Relaxed point defects in CsZn3CdGa3Al2Te3Se9 (P1)

Each is one defect in a periodic cell, named by the atoms that it adds and removes. Nearby atoms may have rearranged, and its site needn't be the most stable one. Unless it was free, the lattice is the bulk crystal's, which may come from another functional.

Cd in place of one Se atom (Al6Cd4Cs3Ga9Se26Te9Zn9, charge -2), relaxed in r2SCAN+rVV10:
66
Lattice="-5.3335 4.8033 7.7774 -6.2726 3.6763 -7.8672 -8.8351 -12.2209 7.871" pbc="T T T"
Al -7.201 0.449 -4.428
Zn -8.897 5.442 -2.754
Se -6.395 1.773 -2.571
Se -9.732 3.268 -1.803
Ga -4.568 0.534 -1.638
Te -10.565 -3.216 -1.262
Te -5.647 -1.519 -0.548
Ga -11.517 3.805 -0.291
Ga -8.804 -4.75 -0.206
Cs -8.969 0.054 -0.023
Te -3.572 1.735 0.464
Te -12.411 1.513 0.591
Cd -12.551 -3.105 0.722
Se -13.509 -5.55 1.042
Se -7.338 3.109 1.221
Se -10.682 4.965 1.788
Se -7.876 -3.551 1.852
Ga -11.653 -6.422 2.341
Ga -5.46 2.04 2.317
Se -11.193 -1.6 2.415
Ga -14.371 1.889 2.407
Se -2.569 -1.795 2.53
Se -12.421 -8.653 2.9
Al -15.164 -5.121 2.852
Se -6.214 -0.172 2.868
Al -8.962 3.622 2.922
Al -6.255 -4.952 3.025
Se -14.951 -0.311 3.042
Se -16.187 -7.273 3.297
Al -9.726 -3.146 3.385
Se -9.797 1.493 3.507
Se -7.064 -7.089 3.603
Zn -4.466 -1.393 4.074
Se -10.74 -5.149 4.248
Se -13.426 3.21 4.21
Se -4.483 3.225 4.152
Zn -12.998 -1.53 4.251
Zn -14.275 -8.28 4.434
Zn -7.939 0.235 4.538
Cd -13.855 -3.832 4.635
Zn -16.828 0.06 4.582
Se -8.003 4.941 4.687
Se -5.315 -3.631 4.809
Zn -8.893 -6.64 5.141
Zn -11.566 1.85 5.152
Se -17.871 -2.073 5.287
Se -8.963 -1.902 5.33
Se -9.718 -8.775 6.059
Ga -15.931 -3.542 6.127
Se -12.18 -0.245 6.21
Te -13.396 -6.637 6.32
Ga -7.205 -3.236 6.279
Te -6.96 1.681 6.484
Te -17.468 -5.416 7.298
Te -8.327 -5.302 7.312
Ga -11.561 -8.109 7.487
Cs -8.999 -12.063 7.768
Cs -11.611 -3.628 7.988
Cd -9.004 1.671 8.347
Cd -15.285 -6.694 8.379
Te -15.095 -2.202 8.445
Se -9.927 -0.664 9.137
Se -10.57 -7.234 9.599
Se -14.029 -5.471 10.329
Al -12.365 -6.918 11.225
Zn -15.957 -5.017 11.826

Cd in place of one Se atom (Al6Cd4Cs3Ga9Se26Te9Zn9, charge -4), relaxed in r2SCAN+rVV10:
66
Lattice="-5.3335 4.8033 7.7774 -6.2726 3.6763 -7.8672 -8.8351 -12.2209 7.871" pbc="T T T"
Al -7.158 0.484 -4.429
Zn -8.86 5.513 -2.802
Se -6.328 1.86 -2.604
Se -9.662 3.337 -1.908
Ga -4.567 0.536 -1.671
Te -10.535 -3.198 -1.336
Te -5.611 -1.503 -0.546
Ga -11.442 3.801 -0.353
Cs -8.978 0.049 -0.135
Te -3.558 1.656 0.486
Te -12.334 1.564 0.551
Cd -12.476 -3.062 0.676
Se -13.51 -5.434 1.119
Se -7.365 3.092 1.176
Se -10.638 5.007 1.747
Se -7.93 -3.547 1.836
Ga -11.508 -6.429 2.176
Ga -5.49 2.025 2.282
Se -2.491 -1.712 2.491
Se -11.261 -1.649 2.539
Ga -14.51 1.404 2.609
Se -12.389 -8.618 2.847
Al -6.235 -4.929 2.943
Se -6.235 -0.178 2.861
Al -8.974 3.633 2.889
Al -15.058 -4.882 3.042
Se -16.082 -7.099 3.292
Al -9.708 -3.163 3.432
Se -15.135 -1.254 3.481
Se -9.794 1.512 3.512
Se -7.023 -7.074 3.622
Zn -4.416 -1.374 4.012
Se -4.514 3.227 4.086
Se -10.603 -5.25 4.22
Se -13.397 3.332 4.209
Zn -14.218 -8.221 4.382
Zn -12.962 -1.667 4.46
Zn -7.932 0.274 4.561
Se -5.293 -3.606 4.731
Zn -16.894 -0.072 4.664
Se -7.992 4.946 4.658
Cd -13.281 -4.153 4.922
Zn -11.614 1.956 5.109
Zn -8.789 -6.671 5.221
Se -8.918 -1.892 5.337
Ga -15.844 -3.295 5.366
Se -9.717 -8.796 6.08
Se -12.155 -0.177 6.184
Ga -7.093 -3.168 6.286
Te -13.37 -6.777 6.419
Te -6.926 1.709 6.494
Te -17.395 -5.266 7.142
Te -8.256 -5.235 7.34
Ga -14.13 0.042 7.537
Ga -11.526 -8.209 7.559
Cs -8.928 -12.078 7.89
Te -15.139 -2.276 8.062
Cs -11.543 -3.647 8.19
Cd -15.434 -6.675 8.332
Cd -8.975 1.654 8.385
Se -9.966 -0.609 9.102
Se -10.634 -7.198 9.588
Se -14.129 -5.441 10.238
Al -12.487 -6.868 11.189
Zn -15.973 -4.995 11.816
Se -11.946 -5.737 13.19

Cd in place of one Se atom (Al6Cd4Cs3Ga9Se26Te9Zn9, charge +1, atomic moments summing to 0.5 μB), relaxed in r2SCAN+rVV10:
66
Lattice="-5.3335 4.8033 7.7774 -6.2726 3.6763 -7.8672 -8.8351 -12.2209 7.871" pbc="T T T"
Se -8.68 2.104 -5.223
Cd -7.679 4.906 -4.61
Al -7.088 0.517 -4.401
Zn -9.24 5.389 -2.588
Se -6.308 1.785 -2.463
Se -9.767 3.211 -1.653
Ga -4.511 0.403 -1.566
Te -10.534 -3.135 -1.368
Te -5.698 -1.61 -0.531
Ga -8.833 -4.688 -0.27
Ga -11.583 3.76 -0.195
Cs -9.008 0.003 0.112
Cd -12.52 -3.021 0.541
Te -12.465 1.464 0.611
Te -3.489 1.599 0.619
Se -13.48 -5.42 1.115
Se -7.345 3.077 1.207
Se -7.956 -3.508 1.788
Se -10.62 5.004 1.772
Ga -11.654 -6.482 2.28
Ga -14.388 2.013 2.359
Ga -5.505 2.021 2.355
Se -11.414 -1.719 2.519
Se -12.441 -8.719 2.8
Al -15.166 -5.004 2.793
Se -15.14 -0.198 2.853
Se -6.201 -0.188 2.921
Al -8.967 3.585 2.923
Al -6.276 -4.87 2.969
Al -9.797 -3.209 3.376
Se -7.113 -7.03 3.465
Se -9.808 1.454 3.489
Zn -13.358 -1.406 4.023
Se -10.724 -5.291 4.155
Zn -4.448 -1.352 4.151
Se -13.385 3.274 4.178
Se -4.559 3.306 4.16
Zn -16.889 0.23 4.484
Se -14.244 -3.695 4.632
Zn -7.967 0.22 4.571
Zn -13.792 -8.544 4.726
Se -7.986 4.889 4.701
Se -5.321 -3.607 4.783
Zn -8.87 -6.693 5.097
Zn -11.58 1.772 5.121
Se -17.91 -1.943 5.227
Se -9.012 -1.934 5.29
Se -9.68 -8.842 6.037
Se -12.35 -0.392 6.019
Ga -16.113 -3.278 6.101
Ga -7.226 -3.226 6.239
Te -13.207 -6.776 6.468
Te -6.954 1.664 6.518
Te -17.232 -5.338 7.191
Te -8.349 -5.318 7.23
Ga -11.454 -8.308 7.568
Cs -11.569 -3.557 7.839
Te -15.053 -2.215 8.304
Cd -15.199 -6.794 8.405
Cd -8.911 1.852 8.443
Se -9.917 -0.509 9.092
Se -10.584 -7.167 9.596
Se -14.047 -5.397 10.297
Al -12.421 -6.872 11.185
Zn -15.967 -5.083 11.822
Cs -14.193 -7.268 15.404

Cd in place of one Se atom (Al6Cd4Cs3Ga9Se26Te9Zn9, charge -1, atomic moments summing to 0.5 μB), relaxed in r2SCAN+rVV10:
66
Lattice="-5.3335 4.8033 7.7774 -6.2726 3.6763 -7.8672 -8.8351 -12.2209 7.871" pbc="T T T"
Al -7.177 0.458 -4.446
Zn -8.869 5.486 -2.771
Se -6.397 1.755 -2.562
Se -9.695 3.317 -1.802
Ga -4.588 0.486 -1.634
Te -10.527 -3.178 -1.275
Te -5.682 -1.576 -0.554
Ga -11.505 3.819 -0.31
Ga -8.811 -4.72 -0.165
Cs -0.135 0.085 -0.091
Cs -8.977 0.069 0.006
Te -3.564 1.66 0.488
Cd -12.564 -3.125 0.625
Te -12.41 1.515 0.566
Se -13.481 -5.587 0.96
Se -7.33 3.107 1.224
Se -10.657 4.981 1.759
Se -7.904 -3.514 1.875
Ga -5.458 2.035 2.329
Ga -11.698 -6.441 2.362
Ga -14.357 1.931 2.365
Se -2.546 -1.777 2.529
Se -11.326 -1.673 2.456
Al -15.111 -5.117 2.729
Se -12.429 -8.675 2.909
Se -6.192 -0.182 2.875
Al -8.971 3.606 2.912
Al -6.258 -4.921 3.034
Se -15.03 -0.275 2.976
Se -16.137 -7.231 3.296
Al -9.766 -3.157 3.412
Se -9.81 1.465 3.481
Se -7.098 -7.046 3.619
Zn -4.431 -1.379 4.091
Zn -13.142 -1.39 4.165
Se -13.404 3.204 4.18
Se -4.474 3.231 4.163
Se -10.814 -5.15 4.267
Zn -14.273 -8.297 4.458
Zn -7.94 0.228 4.521
Cd -13.916 -3.882 4.621
Zn -16.851 0.132 4.579
Se -8.018 4.909 4.693
Se -5.298 -3.621 4.816
Zn -11.566 1.793 5.139
Zn -8.933 -6.641 5.17
Se -17.8 -2.039 5.278
Se -8.98 -1.901 5.328
Se -9.704 -8.802 6.061
Ga -15.845 -3.34 6.243
Se -12.246 -0.334 6.181
Ga -7.206 -3.234 6.257
Te -13.355 -6.721 6.379
Te -6.973 1.669 6.472
Te -17.327 -5.33 7.243
Te -8.34 -5.288 7.308
Ga -11.541 -8.208 7.504
Cs -11.619 -3.678 8.058
Cd -15.255 -6.708 8.423
Cd -8.995 1.688 8.36
Te -15.04 -2.167 8.555
Se -9.949 -0.651 9.127
Se -10.571 -7.244 9.572
Se -14.01 -5.47 10.373
Al -12.341 -6.927 11.241
Zn -15.973 -5.054 11.844

Cd in place of one Se atom (Al6Cd4Cs3Ga9Se26Te9Zn9, charge -3, atomic moments summing to 0.6 μB), loosely relaxed in r2SCAN+rVV10:
66
Lattice="-5.3335 4.8033 7.7774 -6.2726 3.6763 -7.8672 -8.8351 -12.2209 7.871" pbc="T T T"
Al -7.155 0.468 -4.453
Zn -8.923 5.49 -2.803
Se -6.33 1.833 -2.611
Se -9.676 3.335 -1.891
Ga -4.558 0.524 -1.676
Te -10.54 -3.171 -1.305
Te -5.623 -1.509 -0.56
Ga -11.466 3.801 -0.349
Cs -8.963 0.064 -0.148
Te -3.535 1.628 0.489
Te -12.332 1.554 0.55
Cd -12.495 -3.024 0.683
Se -7.357 3.098 1.16
Se -13.562 -5.348 1.292
Se -10.625 5.019 1.722
Se -7.911 -3.538 1.823
Ga -11.534 -6.481 2.13
Ga -5.495 2.015 2.268
Se -2.486 -1.71 2.497
Se -11.267 -1.642 2.556
Ga -14.502 1.436 2.553
Se -12.401 -8.651 2.825
Se -6.234 -0.187 2.852
Al -8.968 3.632 2.873
Al -6.223 -4.916 2.956
Al -15.215 -4.867 3.143
Se -16.093 -7.108 3.332
Al -9.695 -3.166 3.41
Se -9.786 1.508 3.491
Se -7.04 -7.058 3.626
Se -15.129 -1.239 3.632
Zn -4.416 -1.373 4.014
Se -10.588 -5.291 4.128
Se -4.541 3.228 4.081
Se -13.396 3.293 4.168
Zn -14.212 -8.254 4.389
Zn -12.906 -1.651 4.479
Zn -7.934 0.262 4.55
Se -5.287 -3.604 4.744
Zn -16.946 -0.005 4.707
Se -7.986 4.93 4.655
Cd -13.194 -4.164 4.993
Zn -11.6 1.941 5.091
Zn -8.81 -6.682 5.238
Ga -15.876 -3.224 5.242
Se -8.925 -1.91 5.329
Se -9.701 -8.821 6.073
Se -12.113 -0.187 6.213
Ga -7.099 -3.17 6.285
Te -13.331 -6.817 6.428
Te -6.938 1.704 6.484
Te -17.287 -5.216 7.058
Te -8.294 -5.227 7.343
Ga -14.108 0.064 7.527
Ga -11.496 -8.251 7.564
Cs -8.882 -12.092 7.904
Te -15.127 -2.277 7.974
Cs -11.524 -3.636 8.238
Cd -15.416 -6.683 8.324
Cd -8.976 1.68 8.38
Se -9.941 -0.597 9.121
Se -10.658 -7.183 9.597
Se -14.141 -5.416 10.231
Al -12.535 -6.87 11.176
Zn -15.989 -5.021 11.818
Se -11.938 -5.744 13.175

Cd in place of one Te atom (Al6Cd4Cs3Ga9Se27Te8Zn9, charge +2), relaxed in r2SCAN+rVV10:
66
Lattice="-5.3335 4.8033 7.7774 -6.2726 3.6763 -7.8672 -8.8351 -12.2209 7.871" pbc="T T T"
Al -7.179 0.413 -4.46
Zn -5.595 3.614 -3.679
Zn -9.037 5.412 -2.694
Se -6.4 1.687 -2.514
Se -9.703 3.263 -1.768
Ga -4.542 0.428 -1.613
Te -10.543 -3.156 -1.3
Te -5.677 -1.617 -0.553
Ga -11.531 3.776 -0.283
Ga -8.809 -4.66 -0.199
Cs -0.076 0.045 -0.033
Cs -8.964 0.023 0.073
Te -3.538 1.719 0.494
Cd -12.554 -3.038 0.577
Te -12.413 1.468 0.585
Se -13.551 -5.436 1.2
Se -7.264 3.099 1.2
Se -10.643 4.981 1.752
Se -7.966 -3.546 1.894
Ga -11.677 -6.468 2.298
Ga -14.35 1.939 2.356
Ga -5.449 1.984 2.358
Se -11.424 -1.754 2.56
Se -2.477 -1.715 2.557
Al -15.198 -4.936 2.868
Se -15.094 -0.285 2.916
Se -6.177 -0.22 2.875
Al -8.959 3.592 2.883
Se -12.39 -8.659 3.009
Al -6.243 -4.908 3.03
Se -9.776 1.442 3.434
Se -7.081 -7.07 3.542
Se -16.083 -7.047 3.505
Al -9.802 -3.184 3.477
Zn -13.264 -1.366 4.122
Zn -4.412 -1.408 4.084
Se -10.75 -5.338 4.237
Se -13.397 3.172 4.191
Se -4.491 3.238 4.199
Zn -16.839 0.19 4.544
Zn -7.931 0.22 4.521
Se -7.985 4.859 4.694
Se -14.205 -3.806 4.792
Se -5.299 -3.632 4.824
Zn -11.521 1.771 5.101
Zn -8.82 -6.727 5.16
Se -17.881 -1.988 5.315
Se -8.996 -1.909 5.345
Cd -13.02 -6.348 5.861
Se -9.749 -8.805 6.085
Se -12.305 -0.384 6.117
Ga -16.115 -3.302 6.257
Ga -7.204 -3.228 6.255
Te -6.951 1.648 6.474
Te -17.133 -5.43 7.269
Te -8.356 -5.306 7.261
Ga -11.622 -8.145 7.478
Cs -11.528 -3.555 8.014
Te -15.029 -2.205 8.403
Cd -8.938 1.74 8.389
Cd -15.055 -6.798 8.451
Se -9.922 -0.603 9.13
Se -10.587 -7.158 9.616
Se -13.954 -5.431 10.339
Al -12.368 -6.937 11.268
Zn -15.928 -5.156 11.885

Cd in place of one Te atom (Al6Cd4Cs3Ga9Se27Te8Zn9, charge -2), relaxed in r2SCAN+rVV10:
66
Lattice="-5.3335 4.8033 7.7774 -6.2726 3.6763 -7.8672 -8.8351 -12.2209 7.871" pbc="T T T"
Al -7.172 0.471 -4.454
Zn -8.986 5.474 -2.79
Se -6.441 1.714 -2.513
Se -9.732 3.293 -1.825
Ga -4.591 0.456 -1.639
Te -10.374 -3.41 -1.242
Te -5.692 -1.638 -0.631
Ga -11.512 3.817 -0.301
Cs -9.013 -0.058 0.025
Te -3.52 1.533 0.528
Cd -12.439 -3.182 0.553
Te -12.409 1.529 0.585
Se -7.319 3.103 1.165
Se -13.514 -5.473 1.285
Se -10.639 4.999 1.751
Se -7.823 -3.37 1.967
Ga -14.401 1.961 2.316
Ga -5.466 2.026 2.297
Ga -11.538 -6.543 2.46
Se -11.338 -1.759 2.491
Se -2.522 -1.724 2.539
Al -15.195 -4.93 2.859
Se -15.138 -0.23 2.85
Se -6.198 -0.186 2.865
Al -8.932 3.616 2.875
Se -12.528 -8.728 3.017
Al -6.273 -4.868 3.05
Se -16.074 -7.077 3.438
Se -9.741 1.467 3.399
Al -9.736 -3.21 3.467
Se -7.119 -7.024 3.552
Zn -13.301 -1.427 3.992
Zn -4.465 -1.433 4.079
Se -13.412 3.211 4.133
Se -4.532 3.286 4.107
Se -10.756 -5.159 4.414
Zn -7.93 0.221 4.536
Zn -14.276 -8.314 4.596
Se -14.223 -3.671 4.598
Zn -16.875 0.167 4.56
Se -8.012 4.886 4.696
Se -5.233 -3.672 4.869
Zn -11.54 1.792 4.987
Zn -8.916 -6.638 5.168
Se -17.888 -2.016 5.214
Se -8.931 -1.903 5.374
Se -12.171 -0.348 5.861
Se -9.65 -8.845 6.088
Ga -7.17 -3.261 6.271
Ga -15.959 -3.212 6.288
Te -13.254 -6.836 6.503
Te -6.944 1.699 6.474
Te -17.31 -5.342 7.146
Te -8.266 -5.331 7.326
Ga -11.489 -8.353 7.549
Cs -11.688 -3.54 7.733
Ga -13.815 -0.183 7.691
Cs -8.852 -12.079 7.899
Cd -15.266 -6.698 8.393
Cd -15.194 -2.117 8.437
Cd -8.973 1.737 8.358
Se -9.978 -0.586 9.104
Se -10.63 -7.202 9.587
Se -14.103 -5.335 10.306
Al -12.456 -6.839 11.178
Zn -16.019 -5.034 11.884

Cd in place of one Te atom (Al6Cd4Cs3Ga9Se27Te8Zn9, charge -4), loosely relaxed in r2SCAN+rVV10:
66
Lattice="-5.3335 4.8033 7.7774 -6.2726 3.6763 -7.8672 -8.8351 -12.2209 7.871" pbc="T T T"
Al -7.162 0.476 -4.437
Zn -8.89 5.499 -2.713
Se -6.395 1.769 -2.551
Se -9.709 3.299 -1.777
Ga -4.639 0.426 -1.617
Te -10.426 -3.266 -1.34
Te -5.734 -1.663 -0.6
Ga -11.512 3.818 -0.282
Cs -9.044 -0.104 0.104
Cd -12.423 -3.161 0.505
Te -3.545 1.537 0.534
Te -12.426 1.524 0.576
Se -13.618 -5.374 1.206
Se -7.353 3.042 1.217
Ga -11.237 -6.468 1.732
Se -10.64 4.995 1.761
Se -7.871 -3.459 1.919
Ga -14.422 1.942 2.345
Ga -5.461 2.003 2.34
Se -11.339 -1.768 2.491
Se -2.519 -1.726 2.546
Se -15.138 -0.25 2.839
Se -12.473 -8.647 2.852
Al -15.139 -4.862 2.922
Se -6.198 -0.208 2.901
Al -8.97 3.595 2.914
Al -6.322 -4.86 3.028
Se -16.041 -7.041 3.445
Al -9.714 -3.241 3.421
Se -9.801 1.462 3.473
Se -7.088 -7.034 3.592
Zn -13.29 -1.474 4.027
Zn -10.83 -9.807 4.103
Se -10.735 -5.247 4.144
Zn -4.442 -1.423 4.12
Se -13.398 3.214 4.133
Se -4.493 3.187 4.175
Zn -14.14 -8.226 4.472
Zn -7.941 0.245 4.547
Zn -16.87 0.14 4.581
Se -14.306 -3.605 4.711
Se -8.057 4.878 4.727
Se -5.24 -3.661 4.852
Zn -8.97 -6.619 5.116
Zn -11.643 1.645 5.088
Se -17.945 -1.975 5.261
Se -8.935 -1.879 5.338
Se -12.401 -0.403 5.982
Se -9.723 -8.83 6.058
Ga -7.185 -3.249 6.242
Te -13.253 -6.816 6.512
Te -6.959 1.711 6.508
Ga -15.868 -2.795 6.76
Te -17.273 -5.247 7.18
Te -8.27 -5.327 7.28
Cs -11.472 -3.539 7.31
Ga -11.498 -8.319 7.588
Ga -14.557 -0.667 7.735
Cs -8.842 -12.027 7.896
Cd -15.336 -6.756 8.338
Cd -9.008 1.719 8.387
Cd -14.297 -3.097 9.125
Se -9.991 -0.612 9.114
Se -10.649 -7.188 9.638
Se -14.221 -5.682 10.453
Al -12.407 -6.917 11.305

Cd in place of one Te atom (Al6Cd4Cs3Ga9Se27Te8Zn9, charge +1, atomic moments summing to 0.6 μB), loosely relaxed in r2SCAN+rVV10:
66
Lattice="-5.3335 4.8033 7.7774 -6.2726 3.6763 -7.8672 -8.8351 -12.2209 7.871" pbc="T T T"
Al -7.164 0.441 -4.458
Zn -9.01 5.428 -2.739
Se -6.387 1.729 -2.546
Se -9.701 3.277 -1.778
Ga -4.538 0.486 -1.615
Te -10.542 -3.157 -1.296
Te -5.667 -1.588 -0.57
Ga -11.527 3.778 -0.291
Ga -8.814 -4.673 -0.195
Cs -8.963 0.037 0.057
Te -3.522 1.764 0.476
Cd -12.549 -3.063 0.597
Te -12.414 1.467 0.575
Se -7.27 3.099 1.197
Se -13.545 -5.433 1.261
Se -10.639 4.97 1.745
Se -7.975 -3.55 1.895
Ga -11.683 -6.511 2.339
Ga -5.422 1.996 2.328
Ga -14.353 1.947 2.351
Se -2.487 -1.721 2.546
Se -11.418 -1.765 2.573
Se -12.426 -8.713 2.937
Se -15.088 -0.27 2.922
Se -6.168 -0.208 2.872
Al -8.948 3.594 2.887
Al -15.177 -4.935 2.959
Al -6.251 -4.917 3.019
Se -16.136 -7.062 3.406
Se -9.775 1.44 3.435
Se -7.089 -7.072 3.54
Al -9.821 -3.233 3.484
Zn -13.277 -1.393 4.134
Zn -4.41 -1.402 4.082
Se -13.39 3.188 4.176
Se -4.504 3.24 4.197
Zn -14.381 -8.431 4.33
Se -10.769 -5.361 4.272
Zn -16.85 0.185 4.546
Zn -7.925 0.213 4.514
Se -7.987 4.867 4.689
Se -14.176 -3.761 4.85
Se -5.298 -3.637 4.809
Zn -11.522 1.781 5.1
Zn -8.844 -6.771 5.165
Se -17.901 -1.971 5.336
Se -8.993 -1.927 5.334
Cd -13.209 -6.528 5.91
Se -9.724 -8.856 6.06
Se -12.306 -0.37 6.114
Ga -7.202 -3.244 6.247
Ga -16.113 -3.278 6.259
Te -6.961 1.644 6.474
Te -17.144 -5.421 7.242
Te -8.336 -5.329 7.257
Ga -11.538 -8.029 7.523
Cs -8.917 -12.155 7.848
Cs -11.548 -3.613 7.996
Cd -15.02 -6.834 8.326
Te -15.034 -2.204 8.423
Cd -8.956 1.742 8.382
Se -9.932 -0.611 9.114
Se -10.498 -7.136 9.738
Se -13.962 -5.485 10.29
Al -12.353 -6.937 11.276
Zn -15.936 -5.14 11.84

Cd in place of one Te atom (Al6Cd4Cs3Ga9Se27Te8Zn9, charge -1, atomic moments summing to 0.6 μB), relaxed in r2SCAN+rVV10:
66
Lattice="-5.3335 4.8033 7.7774 -6.2726 3.6763 -7.8672 -8.8351 -12.2209 7.871" pbc="T T T"
Al -7.157 0.475 -4.438
Zn -8.968 5.536 -2.741
Se -6.442 1.71 -2.487
Se -9.703 3.352 -1.793
Ga -4.6 0.439 -1.613
Te -10.475 -3.306 -1.318
Te -5.712 -1.647 -0.586
Ga -11.514 3.833 -0.29
Cs -8.989 -0.008 0.023
Cd -12.489 -3.177 0.585
Te -12.404 1.522 0.558
Te -3.525 1.532 0.55
Se -7.321 3.106 1.203
Se -13.499 -5.493 1.291
Se -7.911 -3.536 1.844
Se -10.63 5.007 1.758
Ga -14.373 1.966 2.309
Ga -5.46 2.026 2.323
Ga -11.555 -6.551 2.52
Se -11.317 -1.758 2.468
Se -2.5 -1.719 2.55
Se -15.112 -0.232 2.842
Al -15.192 -4.944 2.857
Se -6.189 -0.189 2.882
Al -8.949 3.61 2.904
Se -12.531 -8.73 3.043
Al -6.261 -4.894 2.998
Al -9.754 -3.255 3.436
Se -9.767 1.457 3.424
Se -16.074 -7.066 3.477
Se -7.144 -7.034 3.5
Zn -13.267 -1.414 3.961
Zn -4.417 -1.378 4.095
Se -13.404 3.206 4.136
Se -4.526 3.296 4.145
Se -10.762 -5.184 4.432
Zn -16.897 0.18 4.478
Zn -7.934 0.223 4.535
Zn -14.282 -8.324 4.627
Se -14.139 -3.678 4.569
Se -8.02 4.873 4.724
Se -5.259 -3.639 4.799
Zn -11.543 1.793 5.036
Zn -8.906 -6.67 5.165
Se -17.842 -1.994 5.227
Se -8.933 -1.931 5.312
Se -12.2 -0.389 5.908
Se -9.643 -8.86 6.098
Ga -7.169 -3.259 6.243
Ga -15.892 -3.198 6.154
Te -13.244 -6.845 6.521
Te -6.956 1.694 6.477
Te -17.221 -5.241 7.197
Te -8.267 -5.329 7.306
Ga -13.996 -0.082 7.482
Ga -11.48 -8.365 7.562
Cs -11.662 -3.59 7.79
Cs -8.866 -12.104 7.927
Cd -15.235 -6.719 8.431
Cd -15.291 -2.11 8.418
Cd -8.968 1.745 8.378
Se -9.952 -0.606 9.077
Se -10.612 -7.202 9.601
Se -14.087 -5.343 10.346
Al -12.437 -6.85 11.195
Zn -16.03 -5.059 11.904

Cd in place of one Te atom (Al6Cd4Cs3Ga9Se27Te8Zn9, charge -3, atomic moments summing to 0.5 μB), loosely relaxed in r2SCAN+rVV10:
66
Lattice="-5.3335 4.8033 7.7774 -6.2726 3.6763 -7.8672 -8.8351 -12.2209 7.871" pbc="T T T"
Al -7.169 0.457 -4.436
Zn -8.973 5.513 -2.744
Se -6.443 1.716 -2.508
Se -9.716 3.302 -1.801
Ga -4.617 0.424 -1.629
Te -10.368 -3.417 -1.285
Te -5.714 -1.676 -0.617
Ga -11.511 3.811 -0.294
Cs -9.031 -0.108 0.05
Cd -12.397 -3.23 0.533
Te -3.54 1.523 0.526
Te -12.41 1.518 0.59
Se -7.338 3.085 1.186
Se -13.545 -5.475 1.259
Se -10.647 4.985 1.759
Se -7.871 -3.426 1.966
Ga -11.472 -6.559 2.292
Ga -14.413 1.951 2.322
Ga -5.476 2.004 2.314
Se -11.326 -1.777 2.464
Se -2.516 -1.736 2.553
Se -15.14 -0.243 2.829
Al -15.182 -4.911 2.883
Se -6.202 -0.214 2.88
Al -8.952 3.594 2.894
Se -12.574 -8.72 2.981
Al -6.299 -4.865 3.045
Se -16.097 -7.057 3.443
Se -9.758 1.445 3.432
Se -7.116 -7.033 3.541
Al -9.74 -3.232 3.472
Zn -13.295 -1.479 3.955
Zn -10.752 -9.825 4.085
Zn -4.452 -1.431 4.107
Se -13.411 3.193 4.137
Se -4.543 3.253 4.126
Se -10.77 -5.181 4.373
Zn -16.891 0.148 4.547
Zn -14.282 -8.282 4.573
Se -14.233 -3.661 4.621
Zn -7.929 0.211 4.552
Se -8.032 4.879 4.705
Se -5.234 -3.677 4.867
Zn -11.583 1.704 5.028
Zn -8.938 -6.642 5.134
Se -17.917 -1.992 5.223
Se -8.938 -1.907 5.381
Se -12.247 -0.426 5.87
Se -9.704 -8.839 6.071
Ga -7.17 -3.265 6.269
Te -13.283 -6.831 6.514
Ga -15.872 -2.992 6.465
Te -6.946 1.702 6.485
Te -17.302 -5.268 7.16
Te -8.209 -5.374 7.3
Ga -11.515 -8.339 7.566
Cs -11.522 -3.603 7.682
Ga -14.046 -0.431 7.669
Cs -8.864 -12.059 7.887
Cd -15.321 -6.688 8.392
Cd -8.975 1.731 8.371
Cd -14.734 -2.63 8.846
Se -9.984 -0.585 9.112
Se -10.647 -7.197 9.603
Se -14.139 -5.4 10.342
Al -12.462 -6.86 11.225

Cd in place of one Cs atom (Al6Cd4Cs2Ga9Se27Te9Zn9, charge +1), loosely relaxed in r2SCAN+rVV10:
66
Lattice="-5.3335 4.8033 7.7774 -6.2726 3.6763 -7.8672 -8.8351 -12.2209 7.871" pbc="T T T"
Al -7.157 0.501 -4.47
Zn -8.967 5.489 -2.775
Se -6.412 1.812 -2.572
Ga -4.555 0.632 -1.698
Se -9.63 3.343 -1.743
Te -10.525 -2.983 -1.35
Te -5.527 -1.675 -0.892
Ga -11.495 3.794 -0.31
Cd -12.534 -3.033 0.549
Te -12.326 1.457 0.523
Te -3.546 1.549 0.558
Se -13.541 -5.38 1.222
Se -7.383 3.047 1.153
Cd -7.044 -1.354 1.297
Se -10.651 5.004 1.732
Se -8.079 -3.682 1.853
Ga -14.348 1.97 2.194
Ga -11.712 -6.482 2.348
Ga -5.466 2.186 2.281
Se -11.429 -1.698 2.518
Se -2.505 -1.662 2.535
Se -15.168 -0.19 2.82
Se -12.442 -8.695 2.871
Al -15.199 -4.895 2.907
Al -8.987 3.606 2.875
Al -6.235 -4.959 2.989
Se -6.117 0.004 3.214
Se -16.053 -7.039 3.436
Se -9.84 1.442 3.371
Se -7.138 -7.069 3.501
Al -9.908 -3.192 3.479
Zn -13.4 -1.414 3.978
Se -13.486 3.245 4.063
Se -10.758 -5.295 4.224
Zn -4.278 -1.433 4.193
Se -4.501 3.32 4.155
Zn -14.197 -8.266 4.504
Zn -16.851 0.28 4.526
Se -14.246 -3.636 4.719
Se -5.337 -3.606 4.734
Zn -8.139 0.31 4.673
Se -8.011 4.914 4.659
Zn -11.76 1.684 4.838
Zn -8.899 -6.726 5.14
Se -17.902 -1.89 5.247
Se -9.006 -1.92 5.326
Se -12.39 -0.382 5.981
Se -9.663 -8.878 6.087
Ga -16.153 -3.255 6.162
Ga -7.205 -3.245 6.239
Te -13.241 -6.847 6.485
Te -6.934 1.717 6.507
Te -17.295 -5.31 7.199
Te -8.362 -5.309 7.241
Ga -14.277 0.094 7.366
Ga -11.474 -8.332 7.568
Cs -8.902 -12.078 7.882
Cs -11.655 -3.656 7.859
Te -15.098 -2.171 8.348
Cd -15.241 -6.776 8.396
Cd -8.903 1.713 8.423
Se -9.989 -0.6 9.005
Se -10.59 -7.17 9.614
Se -14.073 -5.396 10.306
Al -12.424 -6.828 11.207
Zn -15.977 -5.038 11.843
